Relaxed crystal structures

YNiGe (Pnma), relaxed in r2SCAN:
{"group": "Pnma", "cell": {"a": 6.933, "b": 4.208, "c": 7.252}, "sites": [["Y", "4c", 0.0076, 0.25, 0.2074], ["Ni", "4c", 0.3089, 0.25, 0.9191], ["Ge", "4c", 0.1978, 0.25, 0.5888]]}

Ni7Ge4 (Imm2), relaxed in r2SCAN:
{"group": "Imm2", "cell": {"a": 3.91, "b": 9.964, "c": 6.798}, "sites": [["Ni", "2a", 0, 0, 0], ["Ni", "4d", 0, 0.1245, 0.3368], ["Ni", "4d", 0, 0.2433, 0.6673], ["Ni", "4d", 0, 0.3778, 0.3288], ["Ge", "2a", 0, 0, 0.6512], ["Ge", "2b", 0, 0.5, 0.6939], ["Ge", "4d", 0, 0.2484, 0.0005]]}

Ni7Ge4 (Cmcm), relaxed in r2SCAN:
{"group": "Cmcm", "cell": {"a": 7.752, "b": 13.557, "c": 4.993}, "sites": [["Ni", "4c", 0, 0.085, 0.25], ["Ni", "8e", 0.2548, 0, 0], ["Ni", "8f", 0, 0.2471, 0.5038], ["Ni", "8g", 0.2354, 0.3337, 0.25], ["Ge", "4c", 0, 0.4397, 0.25], ["Ge", "4c", 0, 0.9148, 0.25], ["Ge", "8g", 0.2267, 0.6609, 0.25]]}

Ni5Ge3 (C2/c), relaxed in r2SCAN:
{"group": "C2/c", "cell": {"a": 11.63, "b": 6.674, "c": 6.308, "beta": 127.7}, "sites": [["Ni", "8f", 0.0728, 0.2438, 0.0002], ["Ni", "4d", 0.25, 0.25, 0.5], ["Ni", "8f", 0.326, 0.0865, 0.2379], ["Ge", "4e", 0, 0.3968, 0.25], ["Ge", "8f", 0.1509, 0.9337, 0.2529]]}

Ti6Ni16Ge7 (Fm-3m), relaxed in LDA:
{"group": "Fm-3m", "cell": {"a": 11.143}, "sites": [["Ti", "24e", 0.2984, 0, 0], ["Ni", "32f", 0.1182, 0.1182, 0.1182], ["Ni", "32f", 0.3347, 0.3347, 0.3347], ["Ge", "4a", 0, 0, 0], ["Ge", "24d", 0, 0.25, 0.25]]}
